Relaxed structures: ScClI2

Sheets with different numbers of (001) layers were taken from layered ScClI2, stacked as in the bulk. Indices refer to the conventional cell of the ordered crystal (C2/m). Each sheet stands free in vacuum, and its atoms and in-plane lattice relaxed.

ScClI2 (C2/m), relaxed in rVV10 (Quantum ESPRESSO):
{"group": "C2/m", "cell": {"a": 7.151, "b": 11.745, "c": 7.102, "beta": 108.41}, "sites": [["Cl", "4i", 0.1966, 0, 0.2108], ["I", "8j", 0.2497, 0.1699, 0.7492], ["Sc", "4g", 0, 0.1591, 0]]}

ScClI2 (C2/m), relaxed in vdW-DF-cx (SIESTA):
{"group": "C2/m", "cell": {"a": 7.079, "b": 11.692, "c": 7.165, "beta": 108.08}, "sites": [["Cl", "4i", 0.1961, 0, 0.2062], ["I", "8j", 0.2492, 0.3297, 0.2477], ["Sc", "4g", 0, 0.1585, 0]]}

A sheet of ScClI2 (C2/m), 1 layer, relaxed in r2SCAN+D3(BJ) (our DFT code):
8
Lattice="6.8802 0.0055 0 -3.1523 6.1155 0 0 0 16.3842" pbc="T T F"
I 2.956 0.91 6.487
I -0.548 3.044 6.487
Cl 3.239 5.319 6.825
Sc 5.283 0.978 8.192
Sc -1.556 5.143 8.192
Cl 0.488 0.802 9.559
I 4.276 3.078 9.897
I 0.772 5.211 9.897

A sheet of ScClI2 (C2/m), 1 layer, relaxed in rVV10 (Quantum ESPRESSO):
8
Lattice="6.9011 0.0036 0 -3.1637 6.1332 0 0 0 16.3842" pbc="T T F"
I 2.956 0.931 6.475
I -0.53 3.053 6.475
Cl 3.239 5.319 6.81
Sc 5.296 0.981 8.192
Sc -1.559 5.156 8.192
Cl 0.498 0.818 9.574
I 4.267 3.083 9.909
I 0.781 5.206 9.909

A sheet of ScClI2 (C2/m), 1 layer, relaxed in HSE06+D3 (VASP):
8
Lattice="6.9133 0.0109 0 -3.1627 6.1474 0 0 0 16.3842" pbc="T T F"
I 2.983 0.891 6.487
I -0.577 3.06 6.487
Cl 3.273 5.374 6.819
Sc 5.311 0.986 8.192
Sc -1.561 5.172 8.192
Cl 0.478 0.784 9.565
I 4.328 3.099 9.897
I 0.767 5.267 9.897

A sheet of ScClI2 (C2/m), 2 layers, relaxed in r2SCAN+D3(BJ) (our DFT code):
16
Lattice="6.8711 0.0062 0 -3.1475 6.1077 0 0 0 23.1215" pbc="T T F"
I 2.947 0.909 6.428
I -0.544 3.036 6.428
Cl 3.24 5.319 6.754
Sc 5.276 0.974 8.131
Sc -1.556 5.134 8.131
Cl 0.479 0.787 9.52
I 4.239 3.069 9.814
I 0.782 5.175 9.814
I 5.185 1.129 13.308
I -1.377 5.125 13.308
Cl 2.074 3.405 13.601
Sc 4.148 3.224 14.991
Sc 0.961 5.165 14.991
Cl 3.037 4.986 16.368
I 3.097 1.156 16.694
I -0.395 3.282 16.694

A sheet of ScClI2 (C2/m), 2 layers, relaxed in rVV10 (Quantum ESPRESSO):
16
Lattice="6.8878 0.0013 0 -3.1596 6.1203 0 0 0 23.1215" pbc="T T F"
I 2.946 0.931 6.457
I -0.525 3.044 6.457
Cl 3.235 5.312 6.781
Sc 5.286 0.975 8.173
Sc -1.559 5.144 8.173
Cl 0.49 0.804 9.583
I 4.218 3.07 9.867
I 0.792 5.156 9.867
I 5.226 1.128 13.254
I -1.395 5.161 13.254
Cl 2.066 3.392 13.539
Sc 4.157 3.223 14.949
Sc 0.956 5.173 14.949
Cl 3.049 5.006 16.34
I 3.081 1.153 16.665
I -0.39 3.266 16.665

A sheet of ScClI2 (C2/m), 2 layers, relaxed in HSE06+D3 (VASP):
16
Lattice="6.9072 0.0114 0 -3.1595 6.1422 0 0 0 23.1215" pbc="T T F"
I 2.976 0.887 6.314
I -0.578 3.051 6.314
Cl 3.271 5.371 6.638
Sc 5.304 0.98 8.018
Sc -1.564 5.162 8.018
Cl 0.469 0.77 9.405
I 4.298 3.088 9.707
I 0.771 5.236 9.707
I 5.178 1.142 13.415
I -1.362 5.125 13.415
Cl 2.1 3.448 13.716
Sc 4.172 3.251 15.103
Sc 0.973 5.199 15.103
Cl 3.046 5.001 16.484
I 3.147 1.168 16.807
I -0.407 3.332 16.807
